Relaxed crystal structures

Co3WN4 (I-42m), relaxed in r2SCAN:
{"group": "I-42m", "cell": {"a": 4.502, "c": 8.869}, "sites": [["W", "2a", 0, 0, 0], ["Co", "2b", 0, 0, 0.5], ["Co", "4d", 0, 0.5, 0.25], ["N", "8i", 0.2429, 0.2429, 0.1218]]}

V2WCo3GaGe2 (Imm2), relaxed in r2SCAN:
{"group": "Imm2", "cell": {"a": 3.906, "b": 11.695, "c": 5.508}, "sites": [["W", "2a", 0, 0, 0], ["V", "4d", 0, 0.3348, -0.0015], ["Ga", "2a", 0, 0, 0.4982], ["Ge", "4d", 0, 0.3305, 0.4997], ["Co", "2b", 0, 0.5, 0.2535], ["Co", "4d", 0, 0.1689, 0.2461]]}

TiW2Cr2Co5Ge5 (Imm2), relaxed in r2SCAN:
{"group": "Imm2", "cell": {"a": 3.944, "b": 19.747, "c": 5.53}, "sites": [["Ti", "2a", 0, 0, 0], ["Cr", "4d", 0, 0.1996, 0.0026], ["W", "4d", 0, 0.3994, 0.0016], ["Ge", "2a", 0, 0, 0.4992], ["Ge", "4d", 0, 0.2026, 0.5032], ["Ge", "4d", 0, 0.3998, 0.5018], ["Co", "2b", 0, 0.5, 0.2418], ["Co", "4d", 0, 0.1013, 0.2592], ["Co", "4d", 0, 0.3014, 0.2501]]}

TiWCrCo3SnGe2 (Pmn21), relaxed in r2SCAN:
{"group": "Pmn2_1", "cell": {"a": 3.989, "b": 12.118, "c": 5.645}, "sites": [["W", "2a", 0, 0.0822, 0], ["Ti", "2a", 0, 0.7567, 0.0008], ["Cr", "2a", 0, 0.4068, 0.9963], ["Ge", "2a", 0, 0.0834, 0.5042], ["Ge", "2a", 0, 0.7538, 0.5008], ["Sn", "2a", 0, 0.4173, 0.4918], ["Co", "2a", 0, 0.9231, 0.2568], ["Co", "2a", 0, 0.2381, 0.2393], ["Co", "2a", 0, 0.5942, 0.2622]]}

TiWMnCo3Ge3 (Pmn21), relaxed in r2SCAN:
{"group": "Pmn2_1", "cell": {"a": 3.946, "b": 11.816, "c": 5.568}, "sites": [["W", "2a", 0, 0.0851, 0], ["Ti", "2a", 0, 0.7459, -0.0006], ["Mn", "2a", 0, 0.4193, 0.0055], ["Ge", "2a", 0, 0.0866, 0.5018], ["Ge", "2a", 0, 0.7476, 0.4978], ["Ge", "2a", 0, 0.4148, 0.5076], ["Co", "2a", 0, 0.9211, 0.2558], ["Co", "2a", 0, 0.2484, 0.2426], ["Co", "2a", 0, 0.582, 0.2562]]}
